Relaxed point defects in Ti2C (Fd-3m)

Each is one defect in a periodic cell, named by the atoms that it adds and removes. Nearby atoms may have rearranged, and its site needn't be the most stable one. Unless it was free, the lattice is the bulk crystal's, which may come from another functional.

One interstitial Si atom (C32SiTi64), relaxed in r2SCAN with the lattice free:
97
Lattice="-8.6429 -0.0345 8.6429 0.0346 8.6429 8.6429 -17.2512 17.2513 17.2512" pbc="T T T"
Ti -2.081 2.201 2.223
Ti -4.242 2.099 4.384
Ti -4.322 4.279 6.546
C -6.41 4.363 6.467
Ti -2.109 6.492 6.546
Ti -6.296 2.24 6.574
Ti -6.397 4.257 8.592
Ti -2.088 8.567 8.592
C -4.304 4.321 8.655
Ti -4.255 6.424 8.714
C -2.151 6.473 8.655
Ti -8.533 2.025 8.812
Ti -8.572 8.692 10.712
C -4.313 6.482 10.817
C -6.469 8.638 10.803
Ti -8.674 4.216 10.866
Ti -6.417 6.534 10.869
Ti -4.365 8.586 10.869
Ti -8.713 10.883 12.765
Ti -10.728 4.22 12.891
Ti -6.418 8.588 12.922
C -10.837 10.776 12.879
Ti -8.572 6.377 13.027
C -6.469 6.469 12.973
C -4.299 8.638 12.973
Ti -10.849 8.651 12.985
Ti -12.924 10.697 12.964
Ti -12.924 8.629 15.031
Ti -10.95 10.668 15.003
Ti -8.499 13.12 15.003
C -10.837 8.545 15.11
C -13.009 10.742 15.077
Ti -15.075 10.814 15.149
Si -8.606 10.776 15.11
Ti -13.004 12.859 15.144
Ti -8.713 8.431 15.217
Ti -13.004 10.809 17.193
Ti -15.03 12.863 17.198
C -12.913 12.913 17.247
C -10.743 15.082 17.247
Ti -8.64 15.174 17.193
Ti -15.161 8.653 17.329
Ti -17.21 10.702 17.284
C -15.106 10.758 17.253
Ti -10.794 12.963 17.298
Ti -12.847 15.017 17.299
C -17.249 17.188 17.306
Ti -15.124 17.294 17.319
C -17.282 10.774 19.35
Ti -15.166 10.707 19.354
Ti -19.395 10.82 19.435
Ti -17.328 12.887 19.435
C -10.743 12.913 19.417
Ti -12.847 12.965 19.351
Ti -10.795 15.017 19.351
C -12.899 15.069 19.403
C -15.061 17.23 19.412
Ti -17.17 17.272 19.394
Ti -15.103 19.34 19.394
Ti -15.002 15.127 19.461
Ti -12.957 17.172 19.461
C -17.215 19.385 19.478
Ti -19.373 12.866 21.51
C -17.249 12.972 21.522
Ti -12.957 15.127 21.506
Ti -15.008 17.178 21.512
Ti -17.288 19.457 21.544
Ti -15.124 12.984 21.628
Ti -17.17 15.059 21.607
C -15.061 15.078 21.565
C -12.908 17.23 21.565
Ti -19.468 17.296 21.631
C -19.392 19.401 21.576
C -17.231 21.561 21.576
C -17.215 15.144 23.719
Ti -15.103 15.059 23.674
C -19.392 17.241 23.736
Ti -21.493 17.301 23.684
Ti -19.423 19.345 23.679
Ti -17.175 21.592 23.679
C -15.071 21.561 23.736
Ti -15.131 23.663 23.684
Ti -19.332 15.139 23.787
Ti -17.288 17.21 23.792
C -21.489 19.417 23.752
C -17.248 23.658 23.752
Ti -19.336 17.165 25.841
C -17.232 17.241 25.896
C -23.661 19.384 25.949
Ti -21.573 19.463 25.865
Ti -17.293 23.743 25.865
Ti -19.455 21.625 25.959
Ti -21.506 21.63 28.01
Ti -19.461 23.675 28.01
C -19.402 21.572 28.059
Ti -21.616 23.786 30.172
Ti -23.769 21.603 30.274
